Relaxed structures from a DFT study of Sn on Hf's site in HfO2 (P21/c)

They can include metastable forms and reference structures, such as a clean host or a free molecule. Learned potentials proposed many of the starting structures, and made any amorphous part.

A periodic cell (Hf47O96Sn, charge +1, net moment 1 μB), relaxed in HSE06:
144
Lattice="-4.2489 10.3633 -5.2169 4.2489 10.3633 5.2169 11.0918 -5.1816 -5.2374" pbc="T T T"
Hf 7.74 5.397 -8.932
O 6.175 6.517 -7.948
O 6.652 3.846 -7.725
O 6.655 9.032 -7.727
O 8.493 6.069 -7.06
O 8.491 0.9 -7.039
O 3.368 6.059 -7.025
O 8.474 11.228 -7.039
Hf 5.078 4.967 -6.757
Hf 5.083 10.148 -6.755
Hf 7.287 2.385 -6.321
Hf 2.183 7.563 -6.306
Hf 7.308 7.553 -6.323
O 9.026 -1.713 -6.034
O 3.91 3.457 -6.036
O 8.996 3.512 -5.966
O 9.014 8.639 -6.017
O -1.208 8.65 -6.014
O 3.904 8.658 -6.029
O 10.853 1.246 -5.357
O 5.744 11.626 -5.359
O 10.851 -3.922 -5.347
O 5.758 1.263 -5.341
O 0.624 6.436 -5.337
O 10.865 6.421 -5.344
O 5.724 6.458 -5.335
O 0.628 11.621 -5.335
O 10.852 11.618 -5.347
O 6.2 3.947 -5.117
O 1.102 9.109 -5.102
O 6.224 9.103 -5.115
O 8.04 1.742 -4.409
O 8.086 6.801 -4.446
O 2.929 6.912 -4.42
O -2.169 12.069 -4.426
O 2.942 12.096 -4.44
O 8.049 12.083 -4.433
Sn 9.817 2.693 -4.215
Hf 9.775 -2.372 -4.146
Hf 4.643 2.803 -4.145
Hf -0.462 7.985 -4.132
Hf 4.631 8.018 -4.144
Hf 9.771 7.981 -4.145
Hf -0.455 13.161 -4.134
Hf 4.662 13.163 -4.147
Hf 9.766 13.169 -4.15
Hf 6.875 0.212 -3.695
Hf 12.017 0.199 -3.714
Hf 1.761 5.395 -3.707
Hf 6.757 5.446 -3.715
Hf 11.992 5.388 -3.705
Hf 1.759 10.59 -3.701
Hf 6.88 10.578 -3.709
Hf 11.987 10.583 -3.712
Hf 6.881 15.77 -3.688
O 8.6 -0.86 -3.428
O 8.531 4.223 -3.401
O 3.486 4.315 -3.419
O -1.65 9.467 -3.385
O 3.473 9.511 -3.418
O 8.58 9.462 -3.417
O 3.488 14.674 -3.44
O 8.593 14.677 -3.421
O 10.44 1.357 -2.762
O 5.306 1.344 -2.727
O 0.201 6.517 -2.725
O 5.281 6.534 -2.73
O 10.399 6.5 -2.733
O 0.193 11.697 -2.722
O 5.31 11.703 -2.742
O 10.417 11.693 -2.737
O 5.309 16.887 -2.724
O 5.787 -1.324 -2.5
O 0.675 3.846 -2.506
O 5.797 3.863 -2.512
O 10.862 3.87 -2.502
O 0.677 9.039 -2.486
O 5.784 9.034 -2.504
O 10.902 9.022 -2.51
O 0.678 14.21 -2.494
O 5.788 14.212 -2.507
O 7.62 6.055 -1.852
O 2.504 0.877 -1.816
O 7.617 0.869 -1.816
O 2.504 6.047 -1.813
O 12.721 6.051 -1.821
O 2.51 11.246 -1.818
O 7.621 11.232 -1.823
O 2.508 16.419 -1.822
Hf 4.214 -0.213 -1.524
Hf -0.893 4.96 -1.539
Hf 4.21 4.96 -1.517
Hf 9.372 5.013 -1.478
Hf 9.335 10.144 -1.536
Hf -0.892 10.157 -1.523
Hf 4.225 10.155 -1.527
Hf -0.89 15.325 -1.514
Hf 4.222 15.33 -1.535
Hf 1.326 2.373 -1.089
Hf 6.436 2.375 -1.104
Hf 11.56 2.387 -1.107
Hf 1.352 7.559 -1.1
Hf 6.449 7.561 -1.088
Hf 11.569 7.569 -1.092
Hf 1.335 12.739 -1.083
Hf 6.442 12.739 -1.099
Hf 1.329 17.918 -1.088
O 8.169 3.473 -0.884
O 3.042 3.464 -0.801
O 13.268 3.468 -0.816
O 8.16 8.646 -0.804
O 3.048 8.651 -0.806
O 3.045 13.831 -0.805
O 4.879 6.435 -0.119
O 9.997 6.453 -0.107
O 4.875 11.621 -0.122
O 0.249 3.926 0.109
O 5.356 3.919 0.104
O 10.464 3.94 0.108
O 0.234 9.068 0.141
O 5.357 9.104 0.109
O 10.468 9.112 0.105
O 0.235 14.283 0.12
O 5.359 14.287 0.102
O 0.239 19.469 0.113
O 2.08 6.888 0.789
O 7.193 6.894 0.785
O 12.303 6.911 0.795
O 2.073 12.079 0.804
O 7.186 12.078 0.788
O 2.075 17.255 0.793
Hf 3.793 7.985 1.086
Hf 8.898 7.998 1.086
Hf 3.79 13.168 1.079
Hf 6.01 5.394 1.517
Hf 6.006 10.579 1.518
O 2.618 4.294 1.819
O 2.608 9.481 1.813
O 7.722 9.492 1.806
O 2.606 14.67 1.81
O 4.439 6.511 2.495
O 4.439 11.695 2.493
O 4.922 9.028 2.719
Hf 3.359 10.149 3.696

A periodic cell (Hf47O96Sn, charge -2), relaxed in HSE06:
144
Lattice="-4.2489 10.3633 -5.2169 4.2489 10.3633 5.2169 11.0918 -5.1816 -5.2374" pbc="T T T"
Hf 7.747 5.395 -8.93
O 6.154 6.486 -7.957
O 6.623 3.855 -7.754
O 6.652 8.965 -7.733
O 8.488 6.075 -7.055
O 8.618 11.321 -7.065
O 8.487 0.859 -7.033
O 3.352 6.043 -7.033
Hf 5.078 4.97 -6.757
Hf 5.107 10.158 -6.742
Hf 7.28 2.374 -6.352
Hf 2.19 7.553 -6.318
Hf 7.31 7.551 -6.322
O 8.968 3.492 -6.179
O -1.188 8.619 -6.052
O 9.023 -1.716 -6.024
O 3.887 3.469 -6.031
O 3.907 8.615 -6.044
O 9.013 8.673 -6.037
O 5.605 1.248 -5.382
O 5.724 6.457 -5.353
O 10.857 -3.948 -5.339
O 0.628 6.434 -5.348
O 10.796 6.482 -5.347
O 0.622 11.618 -5.34
O 5.706 11.636 -5.279
O 10.871 11.62 -5.34
O 6.194 3.95 -5.136
O 1.116 9.112 -5.141
O 6.209 9.127 -5.119
O 7.795 1.745 -4.466
O 2.926 6.907 -4.425
O 8.01 6.962 -4.411
O -2.167 12.082 -4.417
O 2.915 12.099 -4.419
O 8.054 12.077 -4.433
Hf 4.662 2.798 -4.157
Sn 9.634 2.77 -4.154
Hf 4.646 7.992 -4.154
Hf 9.768 13.178 -4.156
Hf 9.768 -2.381 -4.133
Hf -0.45 7.987 -4.148
Hf 9.761 7.998 -4.149
Hf -0.453 13.168 -4.138
Hf 4.646 13.167 -4.127
Hf 6.842 0.191 -3.705
Hf 12.009 0.223 -3.706
Hf 1.76 5.399 -3.697
Hf 6.86 5.423 -3.691
Hf 11.953 5.36 -3.719
Hf 1.755 10.573 -3.71
Hf 6.855 10.591 -3.701
Hf 11.992 10.58 -3.709
Hf 6.86 15.756 -3.706
O -1.607 9.525 -3.465
O 8.602 -0.844 -3.436
O 3.479 4.308 -3.427
O 8.569 4.479 -3.394
O 3.486 9.511 -3.44
O 8.58 9.513 -3.431
O 3.478 14.69 -3.42
O 8.567 14.661 -3.42
O 0.194 6.512 -2.76
O 5.292 1.327 -2.725
O 5.28 6.533 -2.726
O 10.421 6.555 -2.729
O 0.2 11.698 -2.727
O 5.287 11.707 -2.705
O 10.42 11.699 -2.747
O 5.294 16.872 -2.735
O 0.685 9.008 -2.575
O 5.771 -1.355 -2.513
O 10.563 1.154 -2.528
O 0.678 3.841 -2.495
O 5.784 3.845 -2.512
O 5.783 9.037 -2.508
O 10.9 9.046 -2.513
O 0.689 14.203 -2.503
O 5.773 14.21 -2.479
O 11.025 3.994 -2.327
O 2.496 0.855 -1.794
O 7.612 0.86 -1.812
O 2.524 6.056 -1.835
O 7.577 6.08 -1.77
O 12.779 6.11 -1.84
O 2.495 11.221 -1.815
O 7.586 11.235 -1.816
O 2.494 16.397 -1.792
Hf 4.218 -0.215 -1.533
Hf -0.876 4.942 -1.527
Hf 4.217 4.968 -1.54
Hf 9.334 4.977 -1.535
Hf -0.87 10.134 -1.536
Hf 4.214 10.147 -1.529
Hf 9.312 10.147 -1.541
Hf -0.877 15.336 -1.522
Hf 4.211 15.324 -1.521
Hf 1.322 2.375 -1.073
Hf 6.45 2.375 -1.102
Hf 11.557 2.378 -1.096
Hf 1.325 7.565 -1.086
Hf 6.418 7.57 -1.087
Hf 11.562 7.556 -1.111
Hf 1.313 12.721 -1.078
Hf 6.427 12.743 -1.08
Hf 1.328 17.923 -1.086
O 3.047 3.46 -0.81
O 8.16 3.456 -0.818
O 13.296 3.477 -0.8
O 3.107 8.601 -0.837
O 8.146 8.646 -0.809
O 3.043 13.802 -0.818
O -0.054 6.269 -0.204
O 4.877 6.43 -0.113
O 9.985 6.449 -0.123
O 0.433 9.248 -0.06
O 4.86 11.615 -0.109
O 0.251 3.844 0.142
O 5.357 3.924 0.102
O 5.366 9.121 0.118
O 10.463 9.104 0.093
O 0.25 14.294 0.117
O 5.335 14.286 0.118
O 0.265 19.461 0.116
O 10.441 3.918 0.161
O 2.097 6.919 0.805
O 7.167 6.925 0.822
O 12.288 6.895 0.789
O 2.056 12.072 0.794
O 7.159 12.105 0.813
O 2.073 17.274 0.811
Hf 3.79 7.992 1.085
Hf 8.895 7.983 1.071
Hf 3.771 13.153 1.081
Hf 6.008 5.396 1.517
Hf 6.007 10.583 1.526
O 2.629 4.303 1.806
O 2.628 9.506 1.799
O 7.734 9.511 1.787
O 2.614 14.668 1.784
O 4.471 6.523 2.491
O 4.448 11.704 2.499
O 4.93 9.034 2.724
Hf 3.35 10.154 3.69

A periodic cell (Hf47O96Sn, charge -1, net moment 1 μB), relaxed in HSE06:
144
Lattice="-4.2489 10.3633 -5.2169 4.2489 10.3633 5.2169 11.0918 -5.1816 -5.2374" pbc="T T T"
Sn 7.831 5.366 -8.893
O 6.083 6.581 -7.869
O 6.582 3.771 -7.691
O 6.678 9.052 -7.734
O 8.482 0.878 -7.051
O 3.338 6.031 -7.022
O 8.51 6.063 -6.977
O 8.483 11.246 -7.043
Hf 5.091 4.972 -6.759
Hf 5.089 10.138 -6.762
Hf 7.297 2.364 -6.315
Hf 2.196 7.553 -6.314
Hf 7.289 7.553 -6.314
O 8.99 -1.686 -6.03
O 3.903 3.464 -6.021
O 9.021 3.458 -6.034
O -1.203 8.637 -6.027
O 3.913 8.633 -6.032
O 9.018 8.652 -6.032
O 10.768 -3.832 -5.465
O 10.85 1.267 -5.352
O 5.736 1.253 -5.343
O 0.633 6.427 -5.341
O 5.731 6.429 -5.305
O 10.863 6.442 -5.337
O 0.624 11.616 -5.335
O 5.731 11.616 -5.346
O 10.848 11.594 -5.349
O 6.22 3.924 -5.102
O 1.111 9.102 -5.112
O 6.215 9.106 -5.12
O 8.046 1.715 -4.417
O 2.928 6.909 -4.414
O 8.036 6.915 -4.409
O 2.929 12.084 -4.421
O 8.042 12.08 -4.433
O -2.176 12.152 -4.438
Hf 9.76 13.177 -4.154
Hf 9.786 -2.4 -4.15
Hf 4.655 2.808 -4.143
Hf 9.761 2.806 -4.149
Hf -0.443 7.967 -4.141
Hf 4.652 7.984 -4.14
Hf 9.76 7.987 -4.149
Hf -0.463 13.175 -4.141
Hf 4.649 13.165 -4.146
Hf 6.879 0.206 -3.702
Hf 11.986 0.218 -3.715
Hf 1.764 5.39 -3.699
Hf 6.867 5.398 -3.701
Hf 11.987 5.403 -3.706
Hf 1.754 10.574 -3.695
Hf 6.872 10.579 -3.712
Hf 11.984 10.578 -3.72
Hf 6.872 15.761 -3.707
O 8.594 -0.878 -3.422
O 3.482 4.315 -3.42
O 8.588 4.315 -3.428
O -1.519 9.483 -3.381
O 3.485 9.502 -3.426
O 8.585 9.491 -3.426
O 3.478 14.676 -3.429
O 8.577 14.678 -3.427
O 5.309 1.332 -2.73
O 10.415 1.336 -2.741
O 0.198 6.511 -2.726
O 5.302 6.52 -2.717
O 10.405 6.513 -2.738
O 0.201 11.704 -2.716
O 5.309 11.696 -2.739
O 10.413 11.663 -2.749
O 5.297 16.88 -2.736
O 5.788 -1.338 -2.505
O 0.67 3.85 -2.504
O 5.786 3.845 -2.501
O 10.891 3.848 -2.516
O 0.728 9.023 -2.48
O 5.79 9.027 -2.511
O 10.896 9.02 -2.516
O 0.677 14.217 -2.494
O 5.781 14.205 -2.51
O 2.501 0.867 -1.816
O 7.614 0.86 -1.811
O 7.607 6.042 -1.805
O 2.506 6.05 -1.811
O 12.714 6.059 -1.834
O 2.509 11.236 -1.811
O 7.615 11.232 -1.82
O 2.502 16.404 -1.81
Hf 4.214 -0.218 -1.529
Hf -0.9 4.964 -1.519
Hf 4.225 4.966 -1.525
Hf 9.331 4.967 -1.537
Hf -0.865 10.139 -1.495
Hf 9.335 10.147 -1.543
Hf 4.224 10.15 -1.538
Hf -0.898 15.327 -1.522
Hf 4.22 15.329 -1.537
Hf 1.317 2.373 -1.094
Hf 6.439 2.37 -1.094
Hf 11.548 2.378 -1.103
Hf 1.337 7.552 -1.086
Hf 6.438 7.557 -1.093
Hf 11.555 7.56 -1.098
Hf 1.329 12.742 -1.088
Hf 6.447 12.742 -1.098
Hf 1.312 17.93 -1.092
O 3.055 3.471 -0.819
O 8.158 3.451 -0.823
O 13.216 3.496 -0.814
O 3.056 8.643 -0.809
O 8.157 8.638 -0.819
O 3.05 13.821 -0.814
O 4.872 6.438 -0.111
O 9.98 6.439 -0.128
O 4.881 11.62 -0.136
O 0.185 19.395 0.019
O 0.239 3.948 0.106
O 5.364 3.927 0.106
O 10.454 3.927 0.099
O 0.244 9.107 0.12
O 5.362 9.109 0.093
O 10.46 9.109 0.1
O 0.247 14.276 0.114
O 5.358 14.285 0.105
O 2.073 6.911 0.803
O 7.178 6.908 0.799
O 12.285 6.908 0.791
O 2.079 12.079 0.796
O 7.187 12.085 0.791
O 2.067 17.27 0.799
Hf 3.792 7.995 1.081
Hf 8.901 7.987 1.073
Hf 3.792 13.169 1.078
Hf 6.006 5.399 1.524
Hf 6.011 10.578 1.506
O 2.628 4.337 1.797
O 2.609 9.492 1.804
O 7.734 9.495 1.794
O 2.613 14.67 1.803
O 4.442 6.526 2.496
O 4.455 11.692 2.453
O 4.934 9.036 2.686
Hf 3.357 10.155 3.694

A periodic cell (Hf47O96Sn), relaxed in HSE06:
144
Lattice="-4.2489 10.3633 -5.2169 4.2489 10.3633 5.2169 11.0918 -5.1816 -5.2374" pbc="T T T"
Hf 7.736 5.402 -8.935
O 6.171 6.526 -7.957
O 6.647 3.851 -7.736
O 6.646 9.047 -7.729
O 8.474 0.871 -7.051
O 3.366 6.056 -7.034
O 8.477 6.056 -7.048
O 8.462 11.231 -7.043
Hf 5.082 4.969 -6.755
Hf 5.075 10.15 -6.754
Hf 7.281 2.371 -6.338
Hf 2.188 7.557 -6.308
Hf 7.302 7.561 -6.32
O 9.004 3.458 -6.052
O 9.018 -1.715 -6.036
O 3.909 3.461 -6.033
O -1.205 8.642 -6.023
O 3.907 8.649 -6.029
O 9.021 8.642 -6.04
O 10.852 -3.921 -5.352
O 5.741 11.618 -5.353
O 10.849 11.618 -5.354
O 5.735 1.252 -5.348
O 10.835 1.255 -5.348
O 0.623 6.437 -5.334
O 5.742 6.435 -5.345
O 10.855 6.423 -5.349
O 0.624 11.619 -5.336
O 6.216 3.921 -5.123
O 1.102 9.104 -5.104
O 6.218 9.104 -5.118
O 8.023 1.711 -4.445
O 2.936 6.897 -4.425
O 8.053 6.893 -4.439
O -2.179 12.085 -4.42
O 2.935 12.075 -4.426
O 8.048 12.087 -4.427
Hf 9.765 -2.37 -4.152
Sn 9.736 2.765 -4.195
Hf 9.763 13.173 -4.153
Hf 4.651 2.804 -4.143
Hf -0.467 7.988 -4.133
Hf 4.656 7.982 -4.142
Hf 9.766 7.985 -4.149
Hf -0.461 13.17 -4.136
Hf 4.649 13.168 -4.139
Hf 6.866 0.21 -3.705
Hf 11.987 0.222 -3.717
Hf 1.757 5.395 -3.701
Hf 6.893 5.38 -3.713
Hf 11.975 5.385 -3.701
Hf 1.759 10.578 -3.697
Hf 6.874 10.58 -3.713
Hf 11.982 10.576 -3.718
Hf 6.872 15.763 -3.703
O 8.587 -0.869 -3.424
O 3.474 4.306 -3.42
O 8.62 4.286 -3.42
O -1.638 9.496 -3.415
O 3.474 9.484 -3.416
O 8.588 9.487 -3.428
O 3.472 14.668 -3.413
O 8.59 14.678 -3.426
O 10.414 1.389 -2.764
O 5.301 1.331 -2.733
O 0.192 6.517 -2.723
O 5.316 6.505 -2.739
O 10.421 6.526 -2.735
O 0.191 11.698 -2.724
O 5.307 11.693 -2.735
O 10.412 11.697 -2.744
O 5.303 16.878 -2.728
O 5.784 -1.337 -2.502
O 0.668 3.847 -2.501
O 5.787 3.843 -2.509
O 10.937 3.887 -2.464
O 0.669 9.033 -2.484
O 5.786 9.021 -2.509
O 10.899 9.033 -2.513
O 0.668 14.21 -2.498
O 5.783 14.21 -2.5
O 2.501 0.87 -1.814
O 7.613 0.872 -1.822
O 7.626 6.042 -1.834
O 2.503 6.053 -1.815
O 12.739 6.062 -1.825
O 2.506 11.236 -1.815
O 7.613 11.229 -1.82
O 2.501 16.417 -1.814
Hf 4.217 -0.216 -1.529
Hf -0.903 4.964 -1.53
Hf 4.222 4.964 -1.535
Hf 9.347 4.952 -1.53
Hf -0.905 10.148 -1.522
Hf 4.222 10.144 -1.533
Hf 9.328 10.141 -1.539
Hf -0.9 15.329 -1.526
Hf 4.217 15.327 -1.528
Hf 1.328 2.378 -1.091
Hf 6.441 2.375 -1.095
Hf 11.555 2.394 -1.104
Hf 6.445 7.544 -1.104
Hf 1.327 7.555 -1.088
Hf 11.553 7.556 -1.102
Hf 1.326 12.733 -1.086
Hf 6.44 12.737 -1.096
Hf 1.325 17.92 -1.09
O 3.045 3.462 -0.809
O 8.155 3.462 -0.804
O 13.28 3.463 -0.819
O 8.158 8.636 -0.817
O 3.035 8.65 -0.804
O 3.04 13.824 -0.806
O 4.874 6.437 -0.126
O 9.991 6.435 -0.122
O 4.874 11.617 -0.122
O 0.241 3.93 0.109
O 5.354 3.924 0.105
O 10.464 3.921 0.117
O 0.212 9.073 0.144
O 5.354 9.102 0.101
O 10.463 9.103 0.1
O 0.236 14.284 0.111
O 5.352 14.285 0.107
O 0.245 19.473 0.11
O 2.075 6.893 0.79
O 7.186 6.891 0.785
O 12.298 6.904 0.788
O 2.067 12.077 0.8
O 7.184 12.08 0.79
O 2.067 17.264 0.798
Hf 3.788 7.989 1.078
Hf 8.899 7.983 1.075
Hf 3.782 13.164 1.079
Hf 6.006 5.394 1.517
Hf 6.009 10.576 1.514
O 2.609 4.312 1.803
O 2.614 9.491 1.806
O 7.725 9.488 1.797
O 2.608 14.672 1.801
O 4.438 6.516 2.489
O 4.444 11.696 2.49
O 4.925 9.028 2.714
Hf 3.359 10.151 3.689

A periodic cell (Hf47O96Sn), relaxed in HSE06:
144
Lattice="-4.2489 10.3633 -5.2169 4.2489 10.3633 5.2169 11.0918 -5.1816 -5.2374" pbc="T T T"
Sn 7.764 5.359 -8.886
O 6.197 6.485 -7.988
O 6.666 3.847 -7.732
O 6.645 9.016 -7.732
O 8.482 0.878 -7.045
O 3.374 6.061 -7.041
O 8.496 6.051 -7.029
O 8.48 11.234 -7.042
Hf 5.082 4.967 -6.755
Hf 5.083 10.145 -6.758
Hf 7.311 2.375 -6.313
Hf 2.191 7.559 -6.312
Hf 7.313 7.559 -6.322
O 9.011 -1.708 -6.039
O 3.908 3.465 -6.03
O 9.026 3.464 -6.03
O -1.204 8.646 -6.022
O 3.906 8.646 -6.028
O 9.023 8.648 -6.034
O 10.813 -3.884 -5.4
O 10.85 1.262 -5.352
O 5.739 6.444 -5.358
O 10.854 11.64 -5.353
O 5.74 1.257 -5.342
O 0.625 6.437 -5.339
O 10.853 6.444 -5.346
O 0.622 11.617 -5.335
O 5.74 11.623 -5.347
O 6.216 3.927 -5.118
O 1.108 9.105 -5.111
O 6.218 9.109 -5.12
O 8.05 1.719 -4.428
O 2.937 6.896 -4.426
O 8.046 6.906 -4.429
O -2.211 12.061 -4.424
O 2.935 12.081 -4.424
O 8.049 12.086 -4.432
Hf 9.775 -2.385 -4.164
Hf 4.652 2.804 -4.143
Hf 9.766 2.806 -4.147
Hf -0.458 7.984 -4.138
Hf 4.652 7.989 -4.144
Hf 9.764 7.994 -4.147
Hf -0.483 13.154 -4.132
Hf 4.651 13.171 -4.145
Hf 9.763 13.178 -4.148
Hf 6.875 0.211 -3.705
Hf 11.984 0.215 -3.715
Hf 1.76 5.394 -3.701
Hf 6.872 5.399 -3.708
Hf 11.986 5.402 -3.712
Hf 1.758 10.579 -3.701
Hf 6.871 10.581 -3.71
Hf 11.984 10.586 -3.713
Hf 6.872 15.764 -3.709
O 8.59 -0.874 -3.427
O 3.471 4.3 -3.412
O 8.589 4.311 -3.425
O -1.615 9.485 -3.4
O 3.474 9.49 -3.418
O 8.588 9.496 -3.426
O 3.473 14.673 -3.42
O 8.584 14.668 -3.419
O 5.305 1.333 -2.731
O 10.422 1.332 -2.739
O 0.195 6.514 -2.726
O 5.303 6.513 -2.736
O 10.413 6.52 -2.738
O 0.193 11.695 -2.721
O 5.305 11.698 -2.736
O 10.416 11.704 -2.736
O 5.307 16.879 -2.732
O 5.784 -1.334 -2.506
O 0.666 3.846 -2.504
O 5.784 3.846 -2.504
O 10.9 3.848 -2.512
O 0.674 9.026 -2.496
O 5.785 9.029 -2.507
O 10.897 9.035 -2.513
O 0.667 14.209 -2.5
O 5.784 14.213 -2.508
O 2.502 0.874 -1.824
O 7.615 0.871 -1.818
O 2.501 6.047 -1.811
O 7.613 6.053 -1.82
O 12.718 6.056 -1.829
O 2.5 11.235 -1.811
O 7.614 11.238 -1.822
O 2.5 16.423 -1.815
Hf 4.216 -0.213 -1.532
Hf -0.895 4.967 -1.525
Hf 4.214 4.955 -1.525
Hf 9.332 4.967 -1.538
Hf -0.873 10.145 -1.506
Hf 4.218 10.147 -1.532
Hf 9.33 10.151 -1.537
Hf -0.893 15.335 -1.524
Hf 4.219 15.331 -1.535
Hf 1.311 2.364 -1.097
Hf 6.437 2.374 -1.093
Hf 11.558 2.377 -1.102
Hf 1.329 7.552 -1.088
Hf 6.436 7.554 -1.097
Hf 11.548 7.563 -1.101
Hf 1.327 12.743 -1.09
Hf 6.439 12.739 -1.099
Hf 1.333 17.925 -1.091
O 3.032 3.454 -0.793
O 8.155 3.464 -0.813
O 13.287 3.461 -0.822
O 3.044 8.641 -0.807
O 8.153 8.645 -0.815
O 3.042 13.83 -0.81
O 4.871 6.433 -0.122
O 9.982 6.439 -0.127
O 4.874 11.621 -0.128
O 0.237 3.937 0.108
O 5.343 3.916 0.11
O 10.469 3.927 0.097
O 0.246 9.108 0.117
O 5.351 9.104 0.107
O 10.462 9.107 0.099
O 0.238 14.3 0.112
O 5.354 14.29 0.102
O 0.244 19.526 0.137
O 2.07 6.898 0.801
O 7.18 6.898 0.79
O 12.293 6.903 0.783
O 2.068 12.089 0.799
O 7.186 12.078 0.785
O 2.07 17.268 0.797
Hf 3.784 7.991 1.085
Hf 8.896 7.987 1.073
Hf 3.785 13.174 1.077
Hf 6.001 5.393 1.513
Hf 6.008 10.579 1.511
O 2.605 4.304 1.812
O 2.61 9.498 1.8
O 7.722 9.488 1.799
O 2.608 14.678 1.802
O 4.44 6.515 2.49
O 4.442 11.695 2.473
O 4.916 9.029 2.725
Hf 3.352 10.168 3.693

A periodic cell (Hf47O96Sn, charge -1, net moment 1 μB), relaxed in HSE06:
144
Lattice="-4.2489 10.3633 -5.2169 4.2489 10.3633 5.2169 11.0918 -5.1816 -5.2374" pbc="T T T"
Hf 7.744 5.398 -8.932
O 6.166 6.505 -7.957
O 6.64 3.851 -7.744
O 6.655 9.004 -7.731
O 8.538 11.269 -7.051
O 8.483 0.869 -7.046
O 3.363 6.048 -7.033
O 8.486 6.063 -7.049
Hf 5.084 4.969 -6.756
Hf 5.1 10.159 -6.752
Hf 7.278 2.368 -6.348
Hf 2.195 7.556 -6.313
Hf 7.31 7.555 -6.321
O 8.994 3.474 -6.104
O 9.023 -1.713 -6.03
O 3.903 3.464 -6.032
O -1.196 8.634 -6.037
O 3.911 8.632 -6.037
O 9.02 8.657 -6.038
O 10.923 1.181 -5.39
O 5.685 1.252 -5.364
O 10.857 -3.933 -5.346
O 0.629 6.437 -5.341
O 5.735 6.445 -5.349
O 10.825 6.462 -5.349
O 0.626 11.619 -5.34
O 5.726 11.628 -5.313
O 10.862 11.621 -5.349
O 6.211 3.933 -5.128
O 1.112 9.109 -5.126
O 6.218 9.117 -5.12
O 7.931 1.714 -4.462
O 2.934 6.904 -4.424
O 8.033 6.928 -4.424
O -2.17 12.082 -4.418
O 2.928 12.089 -4.422
O 8.052 12.082 -4.431
Sn 9.673 2.777 -4.188
Hf 4.653 7.99 -4.15
Hf 9.766 13.175 -4.158
Hf 9.769 -2.376 -4.143
Hf 4.658 2.804 -4.149
Hf -0.455 7.989 -4.142
Hf 9.767 7.992 -4.15
Hf -0.456 13.171 -4.137
Hf 4.651 13.168 -4.133
Hf 6.857 0.197 -3.704
Hf 11.994 0.224 -3.71
Hf 1.761 5.399 -3.698
Hf 6.875 5.405 -3.701
Hf 11.966 5.373 -3.714
Hf 1.76 10.576 -3.706
Hf 6.868 10.586 -3.706
Hf 11.991 10.579 -3.715
Hf 6.87 15.76 -3.705
O 8.595 -0.863 -3.428
O 3.479 4.309 -3.424
O 8.588 4.383 -3.405
O -1.623 9.506 -3.434
O 3.484 9.501 -3.43
O 8.587 9.501 -3.429
O 3.478 14.68 -3.417
O 8.583 14.67 -3.424
O 5.301 1.33 -2.731
O 0.194 6.516 -2.741
O 5.298 6.521 -2.732
O 10.422 6.54 -2.733
O 0.199 11.698 -2.726
O 5.301 11.701 -2.719
O 10.417 11.698 -2.747
O 5.303 16.876 -2.732
O 10.478 1.26 -2.645
O 5.781 -1.345 -2.509
O 0.675 3.845 -2.497
O 5.786 3.845 -2.51
O 0.682 9.02 -2.539
O 5.787 9.031 -2.509
O 10.902 9.04 -2.513
O 0.682 14.207 -2.502
O 5.782 14.211 -2.49
O 10.984 3.941 -2.399
O 2.502 0.864 -1.806
O 7.615 0.866 -1.818
O 2.511 6.052 -1.822
O 7.605 6.064 -1.804
O 12.762 6.087 -1.834
O 2.501 11.227 -1.814
O 7.605 11.234 -1.817
O 2.501 16.41 -1.805
Hf 4.22 -0.215 -1.533
Hf -0.885 4.956 -1.527
Hf 4.219 4.968 -1.536
Hf 9.344 4.966 -1.533
Hf -0.877 10.145 -1.531
Hf 4.219 10.145 -1.531
Hf 9.324 10.143 -1.541
Hf -0.886 15.332 -1.526
Hf 4.218 15.327 -1.525
Hf 1.326 2.377 -1.082
Hf 6.449 2.376 -1.099
Hf 11.553 2.382 -1.104
Hf 1.323 7.563 -1.085
Hf 6.434 7.558 -1.096
Hf 11.562 7.556 -1.108
Hf 1.323 12.73 -1.083
Hf 6.436 12.74 -1.088
Hf 1.328 17.923 -1.089
O 3.048 3.46 -0.81
O 8.161 3.459 -0.811
O 13.288 3.468 -0.813
O 3.075 8.622 -0.824
O 8.154 8.643 -0.813
O 3.046 13.815 -0.813
O 4.878 6.434 -0.119
O 9.991 6.443 -0.124
O 4.87 11.616 -0.115
O 0.33 9.172 0.025
O 0.248 3.89 0.125
O 5.358 3.925 0.104
O 10.455 3.92 0.137
O 5.363 9.112 0.109
O 10.465 9.104 0.096
O 0.247 14.292 0.113
O 5.347 14.287 0.113
O 0.256 19.468 0.112
O 2.084 6.907 0.799
O 7.18 6.908 0.802
O 12.297 6.898 0.787
O 2.065 12.077 0.795
O 7.176 12.091 0.801
O 2.074 17.269 0.801
Hf 3.789 7.99 1.08
Hf 8.899 7.983 1.072
Hf 3.779 13.16 1.08
Hf 6.009 5.396 1.517
Hf 6.009 10.579 1.519
O 2.621 4.308 1.804
O 2.625 9.501 1.799
O 7.732 9.499 1.791
O 2.614 14.671 1.793
O 4.455 6.52 2.49
O 4.449 11.701 2.494
O 4.929 9.031 2.718
Hf 3.355 10.152 3.689
